Relaxed point defects in InGeSe (R-3m)

Each is one defect in a periodic cell, named by the atoms that it adds and removes. Nearby atoms may have rearranged, and its site needn't be the most stable one. Unless it was free, the lattice is the bulk crystal's, which may come from another functional.

One In vacancy (Ge16In15Se16, charge -1), relaxed in r2SCAN+rVV10:
47
Lattice="2.008 -10.4337 0 -10.0398 -3.4779 0 0 -4.6372 -11.7152" pbc="T T T"
Ge -2.089 -10.33 -11.452
Ge -7.962 -13.767 -11.441
Ge -6.012 -10.347 -11.281
Ge -6.025 -17.341 -11.208
Ge -4.043 -13.853 -11.236
Ge 0.009 -6.907 -11.185
Ge 0.01 -13.524 -11.127
Ge -4.037 -6.877 -11.145
In -7.992 -14.123 -8.881
In -2.014 -10.647 -8.877
Se 0.017 -12.473 -8.77
In -3.938 -14.126 -8.591
In -6.021 -10.61 -8.644
In -8.15 -7.15 -8.563
In 0.035 -7.017 -8.551
In -4.024 -7.075 -8.507
Se -1.932 -8.413 -7.452
Se -3.923 -4.753 -7.463
Se -6.089 -15.191 -7.424
Se -8.03 -11.89 -7.436
Se -3.944 -11.73 -7.433
Se -6.066 -8.309 -7.368
Se -0.102 -4.758 -7.402
Se -3.947 -6.838 -4.357
Se -4.075 -13.809 -4.341
Se -5.999 -10.369 -4.286
Se -8.009 -6.852 -4.329
Se 0.002 -6.869 -4.295
Se -8.1 -13.869 -4.209
Se -1.97 -10.41 -4.217
Se -2.02 -3.23 -4.132
In -5.962 -8.002 -3.104
In -4.065 -4.52 -3.077
In 0.018 -4.523 -3.06
In -8.028 -11.516 -3.04
In -4.017 -11.544 -2.968
In -1.999 -8.054 -3.045
In -8.032 -4.566 -2.997
In -0.01 -11.399 -2.705
Ge -5.954 -7.98 -0.481
Ge -4.079 -4.475 -0.456
Ge -7.969 -11.472 -0.424
Ge -2.077 -8.033 -0.43
Ge -8.057 -4.572 -0.36
Ge -0.024 -4.542 -0.442
Ge -4.028 -11.532 -0.335
Ge -2.017 -0.936 -0.025

One In vacancy (Ge16In15Se16, charge -3), loosely relaxed in r2SCAN+rVV10:
47
Lattice="2.008 -10.4337 0 -10.0398 -3.4779 0 0 -4.6372 -11.7152" pbc="T T T"
Ge -6.033 -17.352 -11.296
Ge -8.022 -13.926 -11.317
Ge -4.004 -13.877 -11.323
Ge -2.029 -10.458 -11.331
Ge -6.025 -10.433 -11.342
Ge -4 -6.966 -11.315
Ge -0.033 -6.964 -11.306
Ge -0.005 -13.921 -10.748
In -8.114 -13.978 -8.683
In -3.949 -14.025 -8.689
In -6.012 -10.48 -8.709
In -1.911 -10.495 -8.695
In -8.121 -7.051 -8.656
In -4.028 -6.917 -8.678
In 0.002 -6.891 -8.663
Se 0.007 -11.764 -7.593
Se -3.909 -4.626 -7.581
Se -6.04 -15.109 -7.477
Se -8.012 -11.632 -7.458
Se -3.996 -11.644 -7.492
Se -6.015 -8.176 -7.454
Se -2.01 -8.148 -7.475
Se -0.078 -4.633 -7.493
Se -8.049 -13.853 -4.28
Se -4.022 -13.859 -4.334
Se -6.021 -10.389 -4.303
Se -1.988 -10.39 -4.299
Se -8.036 -6.894 -4.331
Se -3.996 -6.921 -4.348
Se 0.008 -6.931 -4.29
Se -2.005 -3.426 -4.34
In -6.01 -8.054 -3.069
In -4.005 -4.6 -3.084
In -0.007 -4.597 -3.052
In 0.002 -11.565 -2.959
In -4 -11.542 -3.033
In -2 -8.08 -2.968
In -8.036 -4.582 -3.033
In -8.028 -11.547 -2.943
Ge -4.022 -4.628 -0.455
Ge -4.012 -11.577 -0.404
Ge -6.035 -8.113 -0.445
Ge -8.059 -4.613 -0.398
Ge -0.007 -4.64 -0.419
Ge -8.146 -11.639 -0.319
Ge -1.897 -8.176 -0.342
Ge -2.029 -1.044 -0.33

One In vacancy (Ge16In15Se16, charge -2, atomic moments summing to 0.6 μB), loosely relaxed in r2SCAN+rVV10:
47
Lattice="2.008 -10.4337 0 -10.0398 -3.4779 0 0 -4.6372 -11.7152" pbc="T T T"
Ge -7.977 -13.842 -11.355
Ge -2.065 -10.372 -11.371
Ge -4.023 -13.864 -11.278
Ge -6.018 -10.396 -11.322
Ge 0 -6.955 -11.258
Ge -6.01 -17.346 -11.246
Ge -4.008 -6.939 -11.247
Ge 0.001 -13.752 -10.944
In -1.965 -10.516 -8.758
In -8.065 -14.001 -8.745
In -6.024 -10.538 -8.679
In -3.947 -14.062 -8.64
In -8.131 -7.082 -8.604
In -4.032 -6.985 -8.606
In 0.013 -6.944 -8.616
Se 0.004 -12.106 -8.225
Se -3.982 -11.669 -7.465
Se -3.929 -4.689 -7.519
Se -0.093 -4.682 -7.464
Se -6.064 -15.132 -7.446
Se -8.03 -11.726 -7.416
Se -6.039 -8.238 -7.412
Se -1.976 -8.242 -7.435
Se -8.076 -13.859 -4.252
Se -4.053 -13.839 -4.346
Se -6.031 -10.395 -4.266
Se -1.982 -10.4 -4.272
Se -8.022 -6.877 -4.329
Se -3.959 -6.906 -4.337
Se 0.011 -6.914 -4.284
Se -2.008 -3.36 -4.293
In -5.99 -8.033 -3.083
In -4.03 -4.563 -3.102
In 0 -4.565 -3.058
In -4.006 -11.55 -3.003
In -8.048 -11.549 -2.955
In -1.979 -8.084 -2.986
In -8.037 -4.576 -3.017
In -0.007 -11.524 -2.875
Ge -5.992 -8.053 -0.469
Ge -4.053 -4.562 -0.479
Ge -4.006 -11.555 -0.373
Ge -1.985 -8.086 -0.355
Ge -8.054 -4.591 -0.382
Ge -0.005 -4.608 -0.434
Ge -8.053 -11.555 -0.327
Ge -2.009 -1.041 -0.227

One Ge vacancy (Ge15In16Se16, charge +2), relaxed in r2SCAN+rVV10:
47
Lattice="2.008 -10.4337 0 -10.0398 -3.4779 0 0 -4.6372 -11.7152" pbc="T T T"
Ge -5.965 -17.411 -11.229
Ge -8.07 -13.852 -11.239
Ge -4.088 -13.95 -11.222
Ge -6.033 -10.431 -11.23
Ge -2 -10.349 -11.226
Ge -4.023 -6.966 -11.183
Ge 0.022 -6.968 -11.197
In 0.019 -14.319 -9.402
In -7.992 -14.018 -8.627
In -4.017 -13.995 -8.588
In -6.047 -10.567 -8.591
In -2.022 -10.555 -8.618
In -4.079 -7.141 -8.561
In 0.044 -7.116 -8.58
In -8.039 -7.034 -8.601
Se 0.019 -12.036 -7.903
Se -3.868 -4.692 -7.643
Se -0.144 -4.685 -7.609
Se -6.009 -15.162 -7.334
Se -8.027 -11.758 -7.29
Se -4.005 -11.69 -7.34
Se -6.095 -8.257 -7.309
Se -1.996 -8.265 -7.349
Se -5.965 -10.338 -4.361
Se -4.027 -6.808 -4.413
Se -4.031 -13.838 -4.33
Se -8.053 -6.862 -4.34
Se 0.006 -6.841 -4.326
Se -8.073 -13.87 -4.211
Se -1.923 -10.39 -4.245
Se -2.019 -3.215 -4.107
In -7.989 -11.493 -3.154
In -2.043 -8.014 -3.194
In -3.99 -11.532 -3.07
In -6.01 -8.005 -3.14
In -4.031 -4.537 -3.064
In 0.001 -4.526 -3.062
In -8.01 -4.573 -3.019
In 0.015 -11.366 -2.717
Ge -2.437 -7.852 -0.566
Ge -7.69 -11.389 -0.523
Ge -6 -8.081 -0.498
Ge -0.011 -4.608 -0.45
Ge -3.961 -11.58 -0.437
Ge -8.031 -4.648 -0.389
Ge -4.041 -4.641 -0.442
Ge -1.983 -0.979 -0.026

One Ge vacancy (Ge15In16Se16, charge -2), loosely relaxed in r2SCAN+rVV10:
47
Lattice="2.008 -10.4337 0 -10.0398 -3.4779 0 0 -4.6372 -11.7152" pbc="T T T"
Ge -2.073 -10.423 -11.352
Ge -5.954 -17.356 -11.29
Ge -7.953 -13.896 -11.305
Ge -4.062 -13.864 -11.338
Ge -6.037 -10.435 -11.27
Ge -4.003 -7.025 -11.278
Ge 0.003 -7.027 -11.276
In 0.019 -13.919 -10.121
In -4.051 -13.961 -8.72
In -7.997 -13.901 -8.696
In -2.023 -10.434 -8.738
In -8.028 -6.993 -8.677
In -4.037 -7.023 -8.663
In 0.015 -6.99 -8.66
In -6.019 -10.479 -8.623
Se 0.008 -11.921 -8.016
Se -3.766 -4.525 -7.974
Se -0.269 -4.51 -7.913
Se -6.018 -15.108 -7.37
Se -3.99 -11.641 -7.4
Se -1.994 -8.17 -7.375
Se -8.035 -11.626 -7.324
Se -6.046 -8.157 -7.334
Se -4.038 -13.873 -4.331
Se -8.065 -6.892 -4.327
Se -1.944 -10.391 -4.188
Se -3.912 -6.968 -4.221
Se 0.003 -6.951 -4.168
Se -2.011 -3.338 -4.152
Se -8.09 -13.863 -4.126
Se -6.093 -10.449 -4.148
In -6.034 -8.04 -3.067
In -3.981 -11.571 -2.994
In -8.026 -4.603 -2.978
In -4.046 -4.604 -3.047
In 0.006 -4.595 -2.977
In -1.946 -8.123 -2.784
In -8.085 -11.581 -2.747
In -0.012 -11.502 -2.706
Ge -6.044 -8.063 -0.462
Ge -3.963 -11.575 -0.375
Ge 0.016 -4.683 -0.364
Ge -4.079 -4.639 -0.443
Ge -8.047 -4.629 -0.339
Ge -8.103 -11.643 -0.102
Ge -1.899 -8.182 -0.142
Ge -2.008 -1.065 -0.054

One Ge vacancy (Ge15In16Se16, charge -4), loosely relaxed in r2SCAN+rVV10:
47
Lattice="2.008 -10.4337 0 -10.0398 -3.4779 0 0 -4.6372 -11.7152" pbc="T T T"
Ge -6.155 -17.319 -11.377
Ge -8.01 -13.969 -11.384
Ge -3.852 -13.876 -11.373
Ge -1.96 -10.592 -11.381
Ge -3.943 -6.939 -11.36
Ge -0.131 -6.887 -11.367
Ge -6.025 -10.427 -11.34
In -0.06 -13.951 -9.298
In -8.069 -13.949 -8.75
In -3.993 -14.001 -8.738
In -6.024 -10.48 -8.709
In -1.968 -10.47 -8.743
In -8.099 -7.02 -8.743
In -4.036 -6.976 -8.724
In -0.013 -6.96 -8.729
Se -6.044 -15.113 -7.465
Se 0.01 -11.677 -7.51
Se -4.006 -11.647 -7.463
Se -3.995 -4.686 -7.466
Se -0.079 -4.65 -7.504
Se -8.034 -11.631 -7.443
Se -6.055 -8.161 -7.45
Se -2.018 -8.159 -7.44
Se -4.015 -13.859 -4.271
Se -1.981 -10.383 -4.255
Se -8.02 -6.904 -4.277
Se -3.978 -6.918 -4.304
Se 0.013 -6.913 -4.289
Se -2.002 -3.418 -4.292
Se -8.05 -13.846 -4.245
Se -6.022 -10.4 -4.247
In -3.975 -11.525 -2.98
In -5.981 -8.061 -3.022
In -8.052 -4.576 -3.001
In -3.992 -4.61 -3.031
In -0.008 -4.616 -3.012
In 0.001 -11.562 -2.841
In -8.046 -11.536 -2.849
In -1.967 -8.071 -2.834
Ge -5.965 -8.13 -0.392
Ge -3.966 -4.662 -0.396
Ge -8.082 -4.612 -0.368
Ge -0.002 -4.606 -0.374
Ge -4.035 -11.61 -0.349
Ge -8.46 -11.745 -0.207
Ge -0.071 -11.127 -0.186
Ge -1.487 -8.41 -0.176

One Ge vacancy (Ge15In16Se16, charge -1, atomic moments summing to 0.6 μB), loosely relaxed in r2SCAN+rVV10:
47
Lattice="2.008 -10.4337 0 -10.0398 -3.4779 0 0 -4.6372 -11.7152" pbc="T T T"
Ge -5.945 -17.385 -11.252
Ge -8.007 -13.887 -11.27
Ge -4.077 -13.858 -11.322
Ge -6.03 -10.435 -11.253
Ge -2.087 -10.414 -11.331
Ge -4.033 -6.988 -11.254
Ge 0.03 -7.021 -11.248
In -0.031 -13.902 -10.036
In -8 -13.901 -8.655
In -4.056 -13.946 -8.704
In -2.027 -10.43 -8.715
In -6.016 -10.477 -8.601
In -8.027 -6.996 -8.638
In -4.029 -7.023 -8.635
In 0.015 -6.984 -8.629
Se 0.005 -11.919 -7.986
Se -3.757 -4.512 -7.975
Se -0.277 -4.503 -7.894
Se -6.013 -15.105 -7.356
Se -3.988 -11.638 -7.38
Se -1.993 -8.168 -7.356
Se -8.035 -11.622 -7.308
Se -6.036 -8.152 -7.317
Se -4.033 -13.877 -4.34
Se -8.06 -6.897 -4.335
Se -8.075 -13.868 -4.164
Se -6.084 -10.446 -4.179
Se -1.952 -10.384 -4.2
Se -3.915 -6.978 -4.214
Se -0.005 -6.958 -4.177
Se -2.009 -3.357 -4.193
In -6.039 -8.052 -3.077
In -4.038 -4.606 -3.067
In -3.986 -11.575 -3.018
In -8.019 -4.606 -2.996
In 0.007 -4.595 -3.007
In -8.074 -11.587 -2.813
In -0.004 -11.517 -2.787
In -1.947 -8.126 -2.785
Ge -6.054 -8.08 -0.468
Ge -4.065 -4.624 -0.458
Ge -3.983 -11.554 -0.395
Ge -0.015 -4.68 -0.389
Ge -8.027 -4.64 -0.354
Ge -8.054 -11.657 -0.157
Ge -1.894 -8.183 -0.137
Ge -1.97 -1.097 -0.13

One Ge vacancy (Ge15In16Se16, charge -3, atomic moments summing to 0.6 μB), loosely relaxed in r2SCAN+rVV10:
47
Lattice="2.008 -10.4337 0 -10.0398 -3.4779 0 0 -4.6372 -11.7152" pbc="T T T"
Ge -2.051 -10.468 -11.353
Ge -6.001 -17.328 -11.326
Ge -7.981 -13.946 -11.325
Ge -4.005 -13.857 -11.345
Ge -6.034 -10.437 -11.304
Ge -3.978 -7.011 -11.308
Ge -0.022 -7.007 -11.311
In -0.003 -13.962 -9.883
In -4.039 -14.006 -8.723
In -8.05 -13.935 -8.7
In -6.028 -10.494 -8.664
In -1.984 -10.46 -8.728
In -8.036 -7.032 -8.704
In -4.043 -7.01 -8.681
In 0.019 -6.994 -8.684
Se 0.002 -11.83 -7.752
Se -3.852 -4.591 -7.759
Se -0.189 -4.576 -7.751
Se -6.047 -15.135 -7.413
Se -3.998 -11.657 -7.446
Se -8.025 -11.64 -7.361
Se -6.038 -8.187 -7.371
Se -2.003 -8.163 -7.408
Se -4.03 -13.842 -4.318
Se -8.056 -6.879 -4.311
Se -3.974 -6.921 -4.291
Se -6.045 -10.398 -4.206
Se -1.941 -10.36 -4.195
Se 0.015 -6.945 -4.186
Se -2.004 -3.361 -4.223
Se -8.077 -13.826 -4.145
In -4.021 -4.591 -3.06
In -3.977 -11.528 -3.001
In -6.019 -8.03 -3.048
In -8.028 -4.572 -2.996
In -0.004 -4.592 -3.004
In -8.043 -11.533 -2.754
In -1.991 -8.06 -2.814
In -0.002 -11.51 -2.75
Ge -3.964 -11.578 -0.376
Ge -6.039 -8.094 -0.428
Ge 0.012 -4.676 -0.379
Ge -8.054 -4.614 -0.358
Ge -4.047 -4.647 -0.438
Ge -1.812 -8.224 -0.167
Ge -8.208 -11.695 -0.11
Ge -2.015 -1.006 -0.096

One Se vacancy (Ge16In16Se15, charge +2), relaxed in r2SCAN+rVV10:
47
Lattice="2.008 -10.4337 0 -10.0398 -3.4779 0 0 -4.6372 -11.7152" pbc="T T T"
Ge -6.03 -17.407 -11.434
Ge 0.027 -13.926 -11.446
Ge 0.008 -6.895 -11.414
Ge -8.011 -13.903 -11.27
Ge -6.006 -10.445 -11.278
Ge -4.02 -6.966 -11.287
Ge -4.02 -13.915 -11.249
Ge -2.025 -10.421 -11.241
In -0.277 -13.836 -8.841
In -0.011 -7.229 -8.802
In -7.766 -6.884 -8.835
In -6.05 -10.487 -8.652
In -3.985 -7 -8.651
In -8.033 -14.012 -8.647
In -4.056 -13.941 -8.602
In -2.075 -10.481 -8.604
Se -0.012 -11.696 -7.384
Se -8.077 -11.648 -7.384
Se -6.043 -8.16 -7.368
Se -3.992 -4.69 -7.354
Se -6.052 -15.204 -7.342
Se -4.064 -11.643 -7.324
Se -1.977 -8.132 -7.341
Se -8.02 -13.858 -4.322
Se -3.985 -13.861 -4.304
Se -6.007 -10.372 -4.315
Se -2.005 -10.359 -4.309
Se -8.042 -6.948 -4.289
Se -4.024 -6.904 -4.285
Se -0.018 -6.887 -4.255
Se -1.978 -3.462 -4.306
In 0.007 -11.56 -3.106
In -8.012 -11.534 -3.083
In -4.001 -11.541 -3.059
In -8.011 -4.606 -3.099
In -6.017 -8.078 -3.019
In -2.025 -8.063 -3.019
In -3.996 -4.592 -3.027
In 0.004 -4.583 -2.978
Ge -7.982 -4.655 -0.465
Ge -2.046 -1.176 -0.468
Ge -3.995 -11.567 -0.414
Ge -8.023 -11.547 -0.449
Ge -6.016 -8.111 -0.388
Ge -2.043 -8.086 -0.377
Ge -4.021 -4.632 -0.396
Ge -0.007 -4.641 -0.336

One Se vacancy (Ge16In16Se15, charge -2), relaxed in r2SCAN+rVV10:
47
Lattice="2.008 -10.4337 0 -10.0398 -3.4779 0 0 -4.6372 -11.7152" pbc="T T T"
Ge -8.075 -13.921 -11.318
Ge -4.061 -13.897 -11.316
Ge -6.078 -10.409 -11.313
Ge -2.056 -10.416 -11.304
Ge -4.034 -6.925 -11.323
Ge -0.047 -6.89 -11.251
Ge -6.096 -17.394 -11.247
Ge -0.079 -13.876 -11.168
In -8.028 -14.039 -8.683
In -4.045 -14.043 -8.683
In -5.97 -10.499 -8.67
In -1.933 -10.398 -8.67
In -3.93 -6.951 -8.687
In -8.253 -7.508 -8.617
In 0.349 -6.531 -8.621
In 0.4 -14.165 -8.458
Se -6.074 -15.401 -7.544
Se -3.95 -11.668 -7.459
Se -1.769 -7.949 -7.55
Se -4.019 -4.651 -7.457
Se -7.919 -11.738 -7.426
Se -0.015 -11.633 -7.429
Se -5.867 -8.195 -7.424
Se -4.07 -6.888 -4.381
Se -8.04 -13.868 -4.339
Se -4.03 -13.849 -4.341
Se -6.045 -10.393 -4.299
Se -2.043 -10.369 -4.308
Se -8.083 -6.946 -4.348
Se -0.03 -6.897 -4.28
Se -2.012 -3.428 -4.317
In -6.047 -8.062 -3.057
In -8.036 -4.613 -3.076
In -4.035 -4.594 -3.062
In -8.055 -11.569 -3.02
In -4.034 -11.555 -3.012
In -0.01 -11.523 -3.039
In -2.086 -8.04 -3.045
In -0.023 -4.586 -2.984
Ge -8.094 -4.608 -0.459
Ge -8.117 -11.606 -0.412
Ge -4.088 -11.591 -0.379
Ge -6.076 -8.093 -0.42
Ge -2.049 -8.097 -0.421
Ge -4.064 -4.61 -0.423
Ge -0.049 -4.58 -0.355
Ge -2.047 -1.082 -0.424

One Se vacancy (Ge16In16Se15, charge -4), relaxed in r2SCAN+rVV10:
47
Lattice="2.008 -10.4337 0 -10.0398 -3.4779 0 0 -4.6372 -11.7152" pbc="T T T"
Ge -4.024 -13.888 -11.398
Ge -2.009 -10.443 -11.356
Ge -4.005 -6.892 -11.36
Ge -6.017 -17.285 -11.308
Ge -8.076 -13.919 -11.344
Ge -6.077 -10.378 -11.316
Ge -0.042 -13.865 -11.225
Ge -0.02 -6.817 -10.866
In -4.081 -14.128 -8.767
In -8.001 -14.09 -8.707
In -1.99 -10.597 -8.731
In -6.054 -10.533 -8.675
In -8.364 -7.492 -8.692
In -3.97 -7.052 -8.715
In 0.435 -14.282 -8.547
Se -1.994 -8.279 -7.555
In 0.085 -6.256 -7.591
Se -6.041 -15.385 -7.534
Se -4.017 -11.786 -7.52
Se 0.001 -11.75 -7.498
Se -5.936 -8.227 -7.461
Se -4.04 -4.707 -7.543
Se -7.932 -11.823 -7.448
Se -1.903 -10.325 -4.473
Se -8.018 -13.865 -4.35
Se -4.095 -6.87 -4.407
Se -0.012 -6.774 -4.397
Se -4.035 -13.861 -4.324
Se -6.014 -10.36 -4.339
Se -8.086 -6.887 -4.3
Se -2.013 -3.412 -4.303
In -2.028 -8.01 -3.16
In -8.06 -11.529 -3.09
In -3.907 -11.479 -3.147
In -6.05 -8.048 -3.056
In 0.004 -11.495 -3.011
In -8.052 -4.552 -2.972
In -4.03 -4.595 -3.048
In -0.022 -4.525 -2.915
Ge -8.085 -11.59 -0.485
Ge -4.015 -11.556 -0.537
Ge -1.995 -8.108 -0.519
Ge -6.07 -8.073 -0.423
Ge -8.143 -4.574 -0.352
Ge -4.033 -4.604 -0.412
Ge -1.948 -1.11 -0.381
Ge -0.03 -4.469 -0.262

One Se vacancy (Ge16In16Se15, charge -1, atomic moments summing to 0.6 μB), relaxed in r2SCAN+rVV10:
47
Lattice="2.008 -10.4337 0 -10.0398 -3.4779 0 0 -4.6372 -11.7152" pbc="T T T"
Ge -6.056 -17.413 -11.262
Ge -8.05 -13.917 -11.307
Ge -4.044 -13.913 -11.295
Ge -6.056 -10.419 -11.321
Ge -2.03 -10.418 -11.288
Ge -4.023 -6.939 -11.318
Ge -0.013 -6.901 -11.269
Ge -0.028 -13.901 -11.248
In -8.031 -13.975 -8.672
In -4.022 -14.032 -8.66
In -5.991 -10.486 -8.681
In -1.939 -10.429 -8.653
In -3.98 -6.981 -8.683
In 0.271 -14.121 -8.571
In -8.285 -7.387 -8.622
In 0.203 -6.528 -8.631
Se -6.077 -15.33 -7.505
Se -1.831 -7.989 -7.517
Se -3.977 -11.657 -7.443
Se 0.02 -11.674 -7.42
Se -8.004 -11.636 -7.44
Se -5.971 -8.176 -7.428
Se -3.987 -4.681 -7.418
Se -8.046 -13.857 -4.34
Se -4.018 -13.86 -4.343
Se -6.037 -10.397 -4.314
Se -2.038 -10.374 -4.309
Se -8.073 -6.951 -4.342
Se -4.041 -6.907 -4.334
Se -0.031 -6.902 -4.261
Se -1.999 -3.441 -4.323
In -0.01 -11.54 -3.058
In -6.042 -8.076 -3.053
In -8.038 -4.611 -3.099
In -4.023 -4.594 -3.057
In -8.04 -11.558 -3.029
In -4.035 -11.561 -3.027
In -2.055 -8.069 -3.016
In -0.016 -4.585 -2.985
Ge -8.066 -4.619 -0.476
Ge -8.062 -11.601 -0.411
Ge -4.062 -11.595 -0.387
Ge -6.051 -8.103 -0.415
Ge -2.037 -8.102 -0.386
Ge -4.04 -4.621 -0.417
Ge -0.025 -4.593 -0.354
Ge -2.025 -1.124 -0.434

One Se vacancy (Ge16In16Se15, charge -3, atomic moments summing to 0.6 μB), loosely relaxed in r2SCAN+rVV10:
47
Lattice="2.008 -10.4337 0 -10.0398 -3.4779 0 0 -4.6372 -11.7152" pbc="T T T"
Ge -4.027 -13.92 -11.358
Ge -6.071 -17.374 -11.281
Ge -8.06 -13.948 -11.33
Ge -0.049 -13.885 -11.28
Ge -2.02 -10.458 -11.335
Ge -6.065 -10.423 -11.313
Ge -4.016 -6.94 -11.33
Ge -0.025 -6.904 -10.981
In -7.97 -14.04 -8.686
In -3.975 -14.036 -8.718
In -6.032 -10.49 -8.672
In -1.969 -10.491 -8.708
In -3.998 -7.006 -8.688
In 0.505 -14.039 -8.627
In -8.522 -7.276 -8.631
In 0.149 -6.459 -8.055
Se -3.879 -4.637 -7.561
Se -5.968 -15.265 -7.485
Se -3.984 -11.691 -7.487
Se -2.028 -8.199 -7.464
Se -6.061 -8.146 -7.524
Se -7.888 -11.793 -7.399
Se 0.005 -11.625 -7.444
Se -6.004 -10.371 -4.355
Se -1.963 -10.392 -4.361
Se -4.091 -6.884 -4.419
Se -0.027 -6.832 -4.365
Se -8.033 -13.886 -4.332
Se -4.041 -13.874 -4.309
Se -8.081 -6.918 -4.309
Se -2.009 -3.437 -4.309
In -8.043 -11.536 -3.112
In -3.985 -11.531 -3.063
In -6.04 -8.066 -3.061
In -2.062 -8.038 -3.139
In -4.028 -4.614 -3.055
In 0.014 -11.547 -2.997
In -8.058 -4.595 -2.989
In -0.02 -4.57 -2.946
Ge -8.083 -11.608 -0.504
Ge -2.025 -8.12 -0.504
Ge -4.053 -11.611 -0.438
Ge -6.06 -8.111 -0.423
Ge -8.126 -4.634 -0.371
Ge -4.04 -4.635 -0.417
Ge -1.977 -1.144 -0.378
Ge -0.026 -4.547 -0.305

One interstitial In atom (Ge16In17Se16, charge +3), relaxed in r2SCAN+rVV10:
49
Lattice="2.008 -10.4337 0 -10.0398 -3.4779 0 0 -4.6372 -11.7152" pbc="T T T"
Ge -8.043 -13.934 -11.363
Ge -4.035 -13.904 -11.387
Ge 0.03 -13.902 -11.38
Ge -1.984 -10.441 -11.408
Ge -6.044 -17.384 -11.255
Ge -6.023 -10.467 -11.289
Ge 0.032 -6.96 -11.265
Ge -4.015 -6.933 -11.275
In -4.082 -13.997 -8.799
In 0.075 -13.988 -8.793
In -1.962 -10.391 -8.816
In -7.935 -13.896 -8.706
In -6.147 -10.42 -8.639
In -4.037 -7.111 -8.645
In -8.072 -6.987 -8.619
In -0.01 -7.004 -8.622
Se -3.94 -11.649 -7.553
Se -0.037 -11.66 -7.502
Se -4.013 -4.612 -7.506
Se -6.005 -15.088 -7.372
Se -2.011 -8.197 -7.368
Se -0.043 -4.68 -7.364
Se -8.048 -11.664 -7.339
Se -6.055 -8.151 -7.338
In -2.004 -12.754 -5.86
Se -8.045 -13.897 -4.351
Se -5.974 -10.393 -4.36
Se -8.009 -6.888 -4.383
Se -4.007 -6.876 -4.355
Se 0.035 -6.922 -4.383
Se -3.973 -13.846 -4.218
Se -2.006 -10.462 -4.215
Se -2.08 -3.424 -4.167
In -7.985 -11.564 -3.106
In -6.006 -8.07 -3.1
In -1.983 -7.962 -3.076
In 0.129 -4.653 -3.081
In -8.123 -4.655 -3.017
In -4.086 -11.518 -2.928
In 0.071 -11.51 -2.923
In -4.056 -4.684 -2.905
Ge -8.01 -11.599 -0.471
Ge -6.051 -8.112 -0.458
Ge -2.005 -8.138 -0.445
Ge -8.017 -4.616 -0.359
Ge 0.003 -4.604 -0.432
Ge -4.041 -11.604 -0.342
Ge -4.035 -4.63 -0.313
Ge -1.985 -1.168 -0.334

One interstitial In atom (Ge16In17Se16, charge -1), relaxed in r2SCAN+rVV10:
49
Lattice="2.008 -10.4337 0 -10.0398 -3.4779 0 0 -4.6372 -11.7152" pbc="T T T"
Ge -4.007 -13.852 -11.599
Ge -5.939 -10.424 -11.429
Ge -5.952 -17.379 -11.298
Ge -1.907 -10.409 -11.275
Ge -3.928 -6.924 -11.308
Ge 0.086 -6.946 -11.32
Ge -7.849 -13.847 -11.203
Ge 0.12 -13.849 -11.127
In -5.672 -13.631 -9.294
In -2.649 -13.559 -9.175
In -6.102 -10.539 -8.781
In -3.958 -7.064 -8.676
In 0.041 -7.13 -8.696
In -8.002 -7.049 -8.658
In 1.391 -10.77 -8.576
In -2.03 -10.647 -8.617
In 0.202 -14.045 -8.421
Se -5.972 -8.254 -7.462
Se -8.031 -11.789 -7.441
Se -4.184 -11.793 -7.448
Se -1.963 -8.288 -7.431
Se -6.366 -15.283 -7.32
Se -3.914 -4.888 -7.259
Se 0.171 -4.887 -7.313
Se -0.356 -11.91 -6.912
Se -7.971 -6.81 -4.46
Se -3.795 -6.796 -4.486
Se -3.921 -13.854 -4.372
Se -5.923 -10.401 -4.401
Se 0.16 -6.856 -4.361
Se -7.97 -13.763 -4.267
Se -1.934 -10.323 -4.268
Se -1.863 -3.347 -4.214
In -5.868 -7.975 -3.35
In -3.936 -11.544 -3.076
In -1.881 -7.956 -3.077
In -3.913 -4.555 -3.075
In -7.947 -4.549 -3.089
In -7.913 -11.442 -2.988
In 0.088 -11.441 -2.966
In 0.181 -4.565 -3.032
Ge -6.034 -8.015 -0.752
Ge -3.951 -11.605 -0.454
Ge -7.967 -4.604 -0.453
Ge -1.877 -8.065 -0.446
Ge -3.911 -4.602 -0.437
Ge 0.133 -4.633 -0.383
Ge -7.949 -11.519 -0.35
Ge -1.923 -1.075 -0.335

One interstitial In atom (Ge16In17Se16, charge -3), relaxed in r2SCAN+rVV10:
49
Lattice="2.008 -10.4337 0 -10.0398 -3.4779 0 0 -4.6372 -11.7152" pbc="T T T"
Ge -7.853 -13.847 -11.464
Ge -6.005 -10.419 -11.485
Ge -3.982 -7.003 -11.507
Ge -3.986 -13.881 -11.388
Ge -0.025 -6.993 -11.377
Ge -6.049 -17.364 -11.325
Ge -0.003 -13.968 -11.282
Ge -2.074 -10.404 -11.231
In 0.928 -11.152 -9.373
In -6.064 -10.545 -8.863
In -4.021 -7.047 -8.891
In -4.019 -13.937 -8.751
In -0.004 -7.06 -8.727
In -8.162 -6.88 -8.687
In 0.156 -13.724 -8.552
In -1.765 -10.497 -8.561
Se -6.029 -8.188 -7.679
Se -3.947 -4.744 -7.694
Se -4.088 -11.607 -7.576
Se -2.055 -8.101 -7.459
Se 0.025 -4.742 -7.393
Se -7.995 -11.259 -7.265
Se -5.595 -15.277 -7.15
In -8.063 -14.015 -6.988
Se -0.865 -12.094 -6.627
Se -4.007 -6.894 -4.58
Se -4.083 -13.77 -4.467
Se -2.013 -3.597 -4.475
Se -6.079 -10.415 -4.383
Se -0.034 -6.933 -4.364
Se -8.07 -13.908 -4.269
Se -8.124 -6.952 -4.281
Se -2.117 -10.304 -4.248
In -0.141 -11.72 -3.18
In -5.962 -8.048 -3.242
In -4.108 -4.627 -3.238
In -7.945 -4.62 -3.073
In -8.095 -11.511 -3.04
In -4.097 -11.538 -3.041
In -2.084 -7.959 -3.017
In -0.157 -4.661 -2.973
Ge -5.909 -8.053 -0.646
Ge -4.002 -4.661 -0.636
Ge -2.003 -1.161 -0.573
Ge -8.066 -4.613 -0.452
Ge -8.067 -11.573 -0.447
Ge -4.029 -11.585 -0.436
Ge -1.958 -8.069 -0.417
Ge 0.004 -4.703 -0.386
